Relaxed structures: Im-3m Ir3Ge7(110) on Cmc21 Mg2PN3(100)

2 cells of Ir3Ge7(110) on 4 of Mg2PN3(100), with [1-11] along [01-1]; the film is strained by +1.9% and −2.6% in the plane and +0.4% along its normal. The learned potential PET-MAD placed the film on the substrate, for up to three pairs of terminations. DFT then relaxed up to 6 Å on each side of the interface, with the rest of the substrate held and the rest of the film rigid, and the same atoms of each slab alone.

The interface (56 Ge, 24 Ir, 64 Mg, 96 N and 32 P atoms), relaxed in r2SCAN+rVV10:
272
Lattice="4.6866 5.6369 0 -9.3732 11.2738 0 0 0 44.8" pbc="T T F"
Mg 0.037 3.744 6.824
Mg -2.306 7.534 6.823
Mg 2.381 7.534 6.823
Mg -4.649 9.381 6.824
Mg 0.037 9.381 6.824
Mg -6.992 13.171 6.823
Mg -2.306 13.171 6.823
Mg -4.649 15.018 6.824
N -0.215 1.73 6.927
N -2.558 3.909 6.928
N 2.129 3.909 6.928
N -4.902 7.367 6.927
N -0.215 7.367 6.927
N -7.244 9.546 6.928
N -2.558 9.546 6.928
N -4.902 13.004 6.927
P 0.104 0.933 8.293
P -2.24 4.706 8.295
P 2.447 4.706 8.295
N -0.573 5.025 8.318
N 4.113 5.025 8.318
N -2.916 6.251 8.318
N 1.771 6.251 8.318
P -4.583 6.57 8.293
P 0.104 6.57 8.293
P -6.926 10.343 8.295
P -2.24 10.343 8.295
N -5.26 10.662 8.318
N -0.573 10.662 8.318
N -7.603 11.888 8.318
N -2.916 11.888 8.318
P -4.583 12.207 8.293
N -0.231 1.713 9.683
N -2.575 3.925 9.683
N 2.111 3.925 9.683
N -4.918 7.35 9.683
N -0.231 7.35 9.683
N -7.262 9.562 9.683
N -2.575 9.562 9.683
N -4.917 12.987 9.683
Mg -0.009 3.761 9.909
Mg -2.352 7.513 9.911
Mg 2.335 7.513 9.911
Mg -4.696 9.398 9.909
Mg -0.009 9.398 9.909
Mg -7.039 13.15 9.911
Mg -2.352 13.15 9.911
Mg -4.696 15.035 9.909
Mg -0.007 0.936 11.585
Mg -2.35 4.701 11.585
Mg 2.336 4.701 11.585
Mg -4.694 6.573 11.585
Mg -0.007 6.573 11.585
Mg -7.037 10.338 11.585
Mg -2.35 10.338 11.585
Mg -4.694 12.21 11.585
N -0.237 4.527 11.807
N -2.58 6.746 11.807
N 2.107 6.747 11.807
N -4.923 10.164 11.807
N -0.237 10.164 11.807
N -7.266 12.383 11.807
N -2.58 12.383 11.807
N -4.923 15.801 11.807
N -0.58 2.199 13.17
N 1.763 3.438 13.17
P 0.101 3.732 13.17
P -2.243 7.542 13.17
P 2.444 7.542 13.17
N -5.267 7.836 13.17
N -0.58 7.836 13.17
N -2.923 9.075 13.17
N 1.763 9.075 13.17
P -4.586 9.368 13.17
P 0.101 9.368 13.17
P -6.929 13.179 13.17
P -2.243 13.179 13.17
N -5.267 13.472 13.17
N -2.923 14.712 13.17
P -4.586 15.005 13.17
N -0.237 4.527 14.533
N -2.58 6.746 14.533
N 2.107 6.747 14.533
N -4.923 10.164 14.533
N -0.237 10.164 14.533
N -7.266 12.383 14.533
N -2.58 12.383 14.533
N -4.923 15.801 14.533
Mg -0.007 0.936 14.755
Mg -2.35 4.701 14.755
Mg 2.336 4.701 14.755
Mg -4.694 6.573 14.755
Mg -0.007 6.573 14.755
Mg -7.037 10.338 14.755
Mg -2.35 10.338 14.755
Mg -4.694 12.21 14.755
Mg -0.007 3.755 16.434
Mg -2.35 7.519 16.434
Mg 2.336 7.519 16.434
Mg -4.694 9.392 16.434
Mg -0.007 9.392 16.434
Mg -7.037 13.156 16.434
Mg -2.35 13.156 16.434
Mg -4.694 15.029 16.434
N -0.237 1.709 16.657
N -2.58 3.928 16.657
N 2.107 3.928 16.657
N -4.923 7.346 16.657
N -0.237 7.346 16.657
N -7.266 9.565 16.657
N -2.58 9.565 16.657
N -4.923 12.983 16.657
P 0.101 0.913 18.02
P -2.243 4.724 18.02
P 2.444 4.724 18.02
N -0.58 5.017 18.02
N 4.107 5.017 18.02
N -2.923 6.257 18.02
N 1.763 6.257 18.02
P -4.586 6.55 18.02
P 0.101 6.55 18.02
P -6.929 10.361 18.02
P -2.243 10.361 18.02
N -5.267 10.654 18.02
N -0.58 10.654 18.02
N -7.61 11.894 18.02
N -2.923 11.894 18.02
P -4.586 12.187 18.02
N -0.237 1.709 19.383
N -2.58 3.928 19.383
N 2.107 3.928 19.383
N -4.923 7.346 19.383
N -0.237 7.346 19.383
N -7.266 9.565 19.383
N -2.58 9.565 19.383
N -4.923 12.983 19.383
Mg -0.007 3.753 19.593
Mg -2.348 7.531 19.594
Mg 2.344 7.523 19.595
Mg -4.706 9.405 19.634
Mg -0.02 9.398 19.605
Mg -7.052 13.139 19.637
Mg -2.36 13.155 19.591
Mg -4.679 15.01 19.568
Mg 2.365 4.67 21.243
Mg -2.308 4.758 21.24
Mg -0.029 0.894 21.312
Mg -4.706 6.579 21.255
Mg 0.048 6.577 21.285
Mg -7.07 10.29 21.348
Mg -2.396 10.362 21.326
Mg -4.737 12.245 21.337
N -0.224 4.549 21.479
N 2.166 6.69 21.463
N -2.614 6.785 21.494
N -0.291 10.195 21.477
N -2.631 12.432 21.481
N -4.87 15.718 21.464
N -4.942 10.192 21.6
N -7.243 12.346 21.62
N 1.799 9.079 22.689
N -0.579 2.203 22.831
N 1.759 3.443 22.836
P 0.085 3.727 22.828
P 2.428 7.548 22.818
P -2.238 7.577 22.846
N -0.584 7.863 22.823
P 0.155 9.378 22.8
N -5.291 7.819 22.858
P -4.634 9.355 22.946
P -2.264 13.141 22.879
P -4.574 15.005 22.883
N -2.959 9.096 22.952
P -6.912 13.202 22.955
N -5.258 13.48 23.015
N -2.935 14.681 23.011
N -2.586 12.146 24.123
N -4.928 16.057 24.068
N -0.29 4.555 24.175
Mg 2.294 4.854 24.222
N -2.536 6.7 24.181
N 1.998 6.846 24.185
N -0.017 10.13 24.198
Mg -4.624 6.502 24.278
N -5.122 10.066 24.373
N -7.249 12.501 24.414
Mg -2.435 4.593 24.47
Mg -0.107 6.647 24.515
Mg -2.055 10.142 24.545
Mg -0.142 1.171 24.559
Mg -4.598 12.126 24.649
Mg -7.317 10.379 24.659
Ge -5.013 8.776 25.956
Ge -6.976 13.853 25.993
Ir 0.283 3.877 26.222
Ir -2.813 7.566 26.22
Ir -1.918 12.468 26.196
Ir -5.281 15.761 26.199
Ge 1.967 5.546 26.738
Ge -4.49 5.893 26.839
Ge -3.613 14.121 26.963
Ge -1.279 5.715 27.138
Ge -0.148 1.479 27.211
Ge -2.45 9.93 27.18
Ge -5.643 10.002 28.089
Ge -6.317 12.641 28.117
Ir -8.065 10.821 28.212
Ir -3.903 11.836 28.208
Ir -1.574 3.391 28.293
Ge 1.391 7.223 28.335
Ir -1.001 8.009 28.3
Ge 0.725 9.784 28.355
Ge 0.826 3.872 28.732
Ge 3.653 4.551 28.707
Ge -3.392 7.547 28.748
Ge -1.561 12.475 28.713
Ir -5.187 8.502 30.225
Ge -7.52 9.478 30.247
Ge -4.434 13.193 30.246
Ir -6.771 14.167 30.229
Ge -1.236 1.93 30.306
Ge -2.085 4.764 30.311
Ir 1.85 5.624 30.271
Ir -4.429 5.772 30.278
Ge -0.492 6.636 30.313
Ge -1.347 9.472 30.309
Ge -3.635 10.453 30.258
Ge -8.325 12.216 30.258
Ge 0.769 3.928 31.806
Ge 3.681 4.65 31.803
Ge -3.348 7.469 31.803
Ge -1.574 12.383 31.806
Ir -1.651 3.373 32.346
Ge 1.438 7.087 32.322
Ge -5.592 9.905 32.322
Ge 0.667 9.95 32.324
Ir -3.994 11.828 32.346
Ge -6.362 12.769 32.324
Ir -0.926 8.023 32.35
Ir -7.956 10.842 32.35
Ge -0.119 1.473 33.444
Ge -2.462 9.928 33.444
Ge -1.292 5.701 33.451
Ge -3.635 14.156 33.451
Ir 0.256 3.815 34.279
Ir -2.84 7.589 34.282
Ir -2.087 12.271 34.279
Ir -5.183 16.044 34.282
Ge -4.435 5.7 34.351
Ge 1.855 5.702 34.351
Ge -5.175 8.52 34.351
Ge -6.778 14.155 34.351
Ge -2.133 3.259 34.952
Ge -0.449 8.136 34.956
Ge -7.479 10.954 34.956
Ge -4.476 11.714 34.952
Ir 1.434 7.132 36.293
Ir 0.669 9.908 36.292
Ir -5.596 9.951 36.293
Ir -6.361 12.726 36.292
Ge 0.75 2.466 36.527
Ge 3.7 6.122 36.531
Ge -3.33 8.941 36.531
Ge -1.593 10.921 36.527
Ge -0.056 5.115 36.559
Ge -2.514 6.27 36.557
Ge -2.399 13.571 36.559
Ge -4.857 14.725 36.557
Ge -2.266 3.307 37.975
Ge -0.294 8.1 37.982
Ge -7.324 10.918 37.982
Ge -4.609 11.762 37.975

The strained slab of Im-3m Ir3Ge7(110) alone (56 Ge and 24 Ir atoms), relaxed in r2SCAN+rVV10:
80
Lattice="4.6866 5.6369 0 -9.3732 11.2738 0 0 0 25.6" pbc="T T F"
Ge -4.47 5.777 6.846
Ge -6.813 14.232 6.846
Ge 1.882 5.592 6.859
Ge -5.148 8.41 6.859
Ir 0.334 3.811 7.193
Ir -2.924 7.561 7.197
Ir -2.009 12.266 7.193
Ir -5.267 16.016 7.197
Ge -1.294 5.686 7.723
Ge -3.638 14.141 7.723
Ge -0.122 1.459 7.805
Ge -2.466 9.914 7.805
Ge 1.391 7.156 8.918
Ge 0.706 9.857 8.914
Ge -5.638 9.974 8.918
Ge -6.324 12.675 8.914
Ir -1.611 3.37 9.032
Ir -0.978 8.003 9.034
Ir -8.008 10.821 9.034
Ir -3.954 11.826 9.032
Ge 0.771 3.915 9.548
Ge 3.671 4.638 9.549
Ge -3.358 7.457 9.549
Ge -1.573 12.371 9.548
Ge -1.287 1.948 11.036
Ge -2.116 4.738 11.033
Ir 1.848 5.635 11.028
Ir -4.434 5.74 11.029
Ge -0.472 6.635 11.035
Ir -5.182 8.454 11.028
Ge -1.297 9.426 11.036
Ge -7.502 9.453 11.035
Ge -3.63 10.403 11.036
Ge -8.327 12.245 11.036
Ge -4.46 13.193 11.033
Ir -6.777 14.195 11.029
Ge 0.766 3.917 12.572
Ge 3.678 4.639 12.569
Ge -3.352 7.458 12.569
Ge -1.577 12.372 12.572
Ir -1.654 3.361 13.112
Ge 1.435 7.076 13.088
Ir -0.929 8.012 13.116
Ge -5.595 9.894 13.088
Ge 0.664 9.939 13.09
Ir -7.959 10.831 13.116
Ir -3.998 11.817 13.112
Ge -6.366 12.758 13.09
Ge -0.122 1.462 14.21
Ge -1.295 5.69 14.217
Ge -2.466 9.917 14.21
Ge -3.639 14.145 14.217
Ir 0.253 3.804 15.045
Ir -2.843 7.577 15.048
Ir -2.091 12.259 15.045
Ir -5.187 16.033 15.048
Ge -4.439 5.689 15.117
Ge 1.851 5.691 15.117
Ge -5.178 8.509 15.117
Ge -6.782 14.144 15.117
Ge -2.136 3.247 15.718
Ge -0.453 8.125 15.722
Ge -7.482 10.943 15.722
Ge -4.48 11.703 15.718
Ir 1.431 7.121 17.058
Ir -5.599 9.94 17.058
Ir 0.665 9.897 17.058
Ir -6.364 12.715 17.058
Ge 0.747 2.455 17.292
Ge -0.059 5.104 17.324
Ge 3.697 6.111 17.297
Ge -2.518 6.258 17.323
Ge -3.333 8.93 17.297
Ge -1.596 10.91 17.292
Ge -2.403 13.56 17.324
Ge -4.861 14.714 17.323
Ge -2.269 3.296 18.741
Ge -0.298 8.089 18.748
Ge -7.327 10.907 18.748
Ge -4.612 11.751 18.741

The interface (56 Ge, 24 Ir, 64 Mg, 96 N and 32 P atoms), relaxed in r2SCAN+rVV10:
272
Lattice="4.6866 5.6369 0 -9.3732 11.2738 0 0 0 44.8" pbc="T T F"
Mg 0.037 3.744 6.752
Mg -2.306 7.534 6.751
Mg 2.381 7.534 6.751
Mg -4.649 9.381 6.752
Mg 0.037 9.381 6.752
Mg -6.992 13.171 6.751
Mg -2.306 13.171 6.751
Mg -4.649 15.018 6.752
N -0.215 1.73 6.855
N -2.558 3.909 6.856
N 2.129 3.909 6.856
N -4.902 7.367 6.855
N -0.215 7.367 6.855
N -7.244 9.546 6.856
N -2.558 9.546 6.856
N -4.902 13.004 6.855
P 0.104 0.933 8.221
P -2.24 4.706 8.223
P 2.447 4.706 8.223
N -0.573 5.025 8.246
N 4.113 5.025 8.246
N -2.916 6.251 8.246
N 1.771 6.251 8.246
P -4.583 6.57 8.221
P 0.104 6.57 8.221
P -6.926 10.343 8.223
P -2.24 10.343 8.223
N -5.26 10.662 8.246
N -0.573 10.662 8.246
N -7.603 11.888 8.246
N -2.916 11.888 8.246
P -4.583 12.207 8.221
N -0.231 1.713 9.611
N -2.575 3.925 9.611
N 2.111 3.925 9.611
N -4.918 7.35 9.611
N -0.231 7.35 9.611
N -7.262 9.562 9.611
N -2.575 9.562 9.611
N -4.917 12.987 9.611
Mg -0.009 3.761 9.837
Mg -2.352 7.513 9.839
Mg 2.335 7.513 9.839
Mg -4.696 9.398 9.837
Mg -0.009 9.398 9.837
Mg -7.039 13.15 9.839
Mg -2.352 13.15 9.839
Mg -4.696 15.035 9.837
Mg -0.007 0.936 11.513
Mg -2.35 4.701 11.513
Mg 2.336 4.701 11.513
Mg -4.694 6.573 11.513
Mg -0.007 6.573 11.513
Mg -7.037 10.338 11.513
Mg -2.35 10.338 11.513
Mg -4.694 12.21 11.513
N -0.237 4.527 11.735
N -2.58 6.746 11.735
N 2.107 6.747 11.735
N -4.923 10.164 11.735
N -0.237 10.164 11.735
N -7.266 12.383 11.735
N -2.58 12.383 11.735
N -4.923 15.801 11.735
N -0.58 2.199 13.098
N 1.763 3.438 13.098
P 0.101 3.732 13.098
P -2.243 7.542 13.098
P 2.444 7.542 13.098
N -5.267 7.836 13.098
N -0.58 7.836 13.098
N -2.923 9.075 13.098
N 1.763 9.075 13.098
P -4.586 9.368 13.098
P 0.101 9.368 13.098
P -6.929 13.179 13.098
P -2.243 13.179 13.098
N -5.267 13.472 13.098
N -2.923 14.712 13.098
P -4.586 15.005 13.098
N -0.237 4.527 14.461
N -2.58 6.746 14.461
N 2.107 6.747 14.461
N -4.923 10.164 14.461
N -0.237 10.164 14.461
N -7.266 12.383 14.461
N -2.58 12.383 14.461
N -4.923 15.801 14.461
Mg -0.007 0.936 14.683
Mg -2.35 4.701 14.683
Mg 2.336 4.701 14.683
Mg -4.694 6.573 14.683
Mg -0.007 6.573 14.683
Mg -7.037 10.338 14.683
Mg -2.35 10.338 14.683
Mg -4.694 12.21 14.683
Mg -0.007 3.755 16.362
Mg -2.35 7.519 16.362
Mg 2.336 7.519 16.362
Mg -4.694 9.392 16.362
Mg -0.007 9.392 16.362
Mg -7.037 13.156 16.362
Mg -2.35 13.156 16.362
Mg -4.694 15.029 16.362
N -0.237 1.709 16.585
N -2.58 3.928 16.585
N 2.107 3.928 16.585
N -4.923 7.346 16.585
N -0.237 7.346 16.585
N -7.266 9.565 16.585
N -2.58 9.565 16.585
N -4.923 12.983 16.585
P 0.101 0.913 17.948
P -2.243 4.724 17.948
P 2.444 4.724 17.948
N -0.58 5.017 17.948
N 4.107 5.017 17.948
N -2.923 6.257 17.948
N 1.763 6.257 17.948
P -4.586 6.55 17.948
P 0.101 6.55 17.948
P -6.929 10.361 17.948
P -2.243 10.361 17.948
N -5.267 10.654 17.948
N -0.58 10.654 17.948
N -7.61 11.894 17.948
N -2.923 11.894 17.948
P -4.586 12.187 17.948
N -0.237 1.709 19.311
N -2.58 3.928 19.311
N 2.107 3.928 19.311
N -4.923 7.346 19.311
N -0.237 7.346 19.311
N -7.266 9.565 19.311
N -2.58 9.565 19.311
N -4.923 12.983 19.311
Mg -0.015 3.757 19.54
Mg -2.354 7.517 19.537
Mg 2.34 7.52 19.523
Mg -4.702 9.392 19.529
Mg -0.009 9.384 19.508
Mg -7.039 13.158 19.523
Mg -2.368 13.156 19.547
Mg -4.689 15.03 19.533
Mg -0.013 0.945 21.22
Mg -2.37 4.692 21.211
Mg 2.348 4.683 21.223
Mg -4.715 6.571 21.208
Mg 0.025 6.562 21.218
Mg -7.047 10.348 21.25
Mg -2.363 10.347 21.209
Mg -4.738 12.214 21.239
N -2.616 6.725 21.433
N 2.141 6.73 21.4
N -0.254 10.149 21.373
N -4.926 10.157 21.419
N -7.242 12.414 21.421
N -0.253 4.527 21.467
N -2.613 12.408 21.499
N -4.891 15.797 21.453
N -0.588 2.185 22.826
N 1.74 3.433 22.83
P 0.083 3.701 22.808
P -2.251 7.544 22.767
P 2.418 7.513 22.8
N -0.598 7.808 22.779
N -5.281 7.86 22.82
N -2.912 9.066 22.778
N 1.744 9.056 22.75
P -4.571 9.407 22.814
P 0.073 9.361 22.751
P -6.932 13.158 22.832
P -2.249 13.228 22.84
N -5.259 13.49 22.846
P -4.584 15.008 22.826
N -2.922 14.755 22.911
N -2.638 6.718 24.135
N 2.053 6.732 24.133
N -0.266 10.155 24.088
N -5.027 15.869 24.142
N -0.318 4.545 24.188
N -4.811 10.229 24.158
N -7.238 12.316 24.154
N -2.568 12.403 24.241
Mg 2.292 4.747 24.339
Mg -4.707 6.491 24.264
Mg 0.065 1.006 24.421
Mg -2.542 4.607 24.418
Mg -2.384 10.282 24.42
Mg 0.019 6.727 24.48
Mg -4.795 12.237 24.463
Mg -6.874 10.315 24.574
Ge -1.917 13.115 26.004
Ge 0.196 4.395 26.105
Ge -2.689 7.401 26.07
Ge -5.054 15.583 26.108
Ir 2.161 3.073 26.844
Ir -4.927 5.938 26.936
Ge -4.874 13.135 27.039
Ge 0.064 1.556 27.13
Ge -2.596 4.88 27.145
Ir -0.606 6.511 27.132
Ir -7.593 9.387 27.067
Ge -2.196 10.051 27.237
Ge 1.636 7.366 27.6
Ge -5.382 10.211 27.641
Ge 2.094 4.404 28.874
Ge -8.357 10.865 28.948
Ge -4.994 7.262 28.957
Ge -1.314 8.047 28.959
Ge 0.255 10.066 29.048
Ge -6.768 12.878 28.989
Ir -2.068 3.461 29.154
Ge -0.308 5.212 29.232
Ir 3.452 6.445 29.153
Ir -3.564 9.268 29.16
Ir -4.41 11.928 29.196
Ge -2.684 13.724 29.186
Ge -0.137 2.51 30.544
Ge 1.605 7.35 30.622
Ge -5.423 10.17 30.634
Ge -2.487 10.986 30.562
Ir 2.256 3.042 31.11
Ge -2.451 4.932 31.122
Ge 3.868 4.967 31.126
Ir -4.77 5.867 31.142
Ir -0.817 6.832 31.148
Ge -3.156 7.787 31.132
Ge -4.795 13.4 31.129
Ir -7.848 9.658 31.154
Ge 0.726 4.948 32.127
Ge -6.303 7.766 32.127
Ge -0.447 9.174 32.145
Ge -7.477 11.993 32.145
Ir 0.373 2.614 33.119
Ge -1.967 3.549 33.149
Ir 1.084 7.284 33.117
Ir -5.946 10.102 33.117
Ir -1.97 11.069 33.119
Ge -4.31 12.005 33.149
Ge 3.423 6.348 33.151
Ge -3.606 9.167 33.151
Ge -4.272 5.965 33.72
Ge -1.301 6.742 33.715
Ge -6.615 14.421 33.72
Ge -3.644 15.198 33.715
Ir 3.85 4.895 35.092
Ir -2.393 5.002 35.093
Ir -3.179 7.713 35.092
Ir -4.737 13.457 35.093
Ge 0.736 1.14 35.192
Ge 0.724 8.751 35.186
Ge -1.607 9.595 35.192
Ge -6.306 11.569 35.186
Ge -0.05 3.978 35.285
Ge 1.507 5.914 35.288
Ge -5.523 8.732 35.288
Ge -2.393 12.433 35.285
Ge -4.104 6.299 37.029
Ge -1.466 6.412 37.027
Ge -6.447 14.755 37.029
Ge -3.81 14.868 37.027
Ir 0.496 2.44 37.194
Ir 0.963 7.46 37.194
Ir -6.067 10.278 37.194
Ir -1.847 10.895 37.194
Ge -1.807 3.562 37.363
Ge 3.264 6.338 37.364
Ge -3.766 9.156 37.364
Ge -4.151 12.018 37.363
Ge -0.439 9.182 38.071
Ge -7.469 12 38.071

The strained slab of Im-3m Ir3Ge7(110) alone (56 Ge and 24 Ir atoms), relaxed in r2SCAN+rVV10:
80
Lattice="4.6866 5.6369 0 -9.3732 11.2738 0 0 0 25.6" pbc="T T F"
Ge 0.697 4.919 6.793
Ge -6.334 7.738 6.792
Ge -2.626 4.945 7.603
Ge 4.017 4.896 7.6
Ge -3.012 7.711 7.603
Ge -4.97 13.402 7.603
Ir 2.078 3.206 7.722
Ir -4.952 6.025 7.722
Ir -0.686 6.632 7.723
Ir -7.717 9.45 7.722
Ge -0.148 2.368 8.231
Ge 1.539 7.468 8.234
Ge -5.494 10.287 8.235
Ge -2.489 10.825 8.235
Ge -1.26 8.166 9.668
Ge 0.308 10.127 9.668
Ge -8.29 10.984 9.667
Ge -6.723 12.945 9.668
Ir -2.043 3.445 9.758
Ge 1.858 4.489 9.774
Ge -0.465 5.348 9.774
Ir 3.435 6.394 9.76
Ge -5.173 7.308 9.775
Ir -3.595 9.212 9.757
Ir -4.387 11.9 9.757
Ge -2.809 13.804 9.774
Ge -0.195 2.467 11.263
Ge 1.587 7.372 11.263
Ge -5.443 10.19 11.263
Ge -2.538 10.922 11.263
Ir 2.229 3.012 11.798
Ge -2.457 4.901 11.796
Ge 3.847 4.938 11.799
Ir -4.801 5.831 11.798
Ir -0.838 6.826 11.797
Ge -3.183 7.757 11.798
Ir -7.867 9.644 11.797
Ge -4.8 13.356 11.796
Ge 0.694 4.92 12.792
Ge -6.335 7.738 12.792
Ge -0.479 9.146 12.811
Ge -7.509 11.965 12.811
Ir 0.341 2.586 13.784
Ge -1.999 3.521 13.814
Ge 3.392 6.32 13.816
Ir 1.052 7.256 13.783
Ge -3.638 9.139 13.816
Ir -5.978 10.074 13.783
Ir -2.002 11.041 13.784
Ge -4.342 11.977 13.814
Ge -4.304 5.937 14.386
Ge -1.333 6.714 14.38
Ge -6.647 14.393 14.386
Ge -3.676 15.17 14.38
Ir 3.819 4.867 15.757
Ir -2.425 4.974 15.758
Ir -3.211 7.685 15.757
Ir -4.768 13.429 15.758
Ge 0.704 1.112 15.857
Ge 0.692 8.723 15.851
Ge -1.639 9.567 15.857
Ge -6.338 11.541 15.851
Ge -0.082 3.95 15.95
Ge 1.475 5.886 15.953
Ge -5.555 8.704 15.953
Ge -2.425 12.405 15.95
Ge -4.136 6.271 17.695
Ge -1.498 6.384 17.692
Ge -6.479 14.727 17.695
Ge -3.841 14.84 17.692
Ir 0.464 2.412 17.859
Ir 0.931 7.432 17.859
Ir -6.099 10.25 17.859
Ir -1.879 10.867 17.859
Ge -1.839 3.534 18.028
Ge 3.232 6.31 18.029
Ge -3.798 9.128 18.029
Ge -4.182 11.99 18.028
Ge -0.471 9.154 18.737
Ge -7.501 11.972 18.737
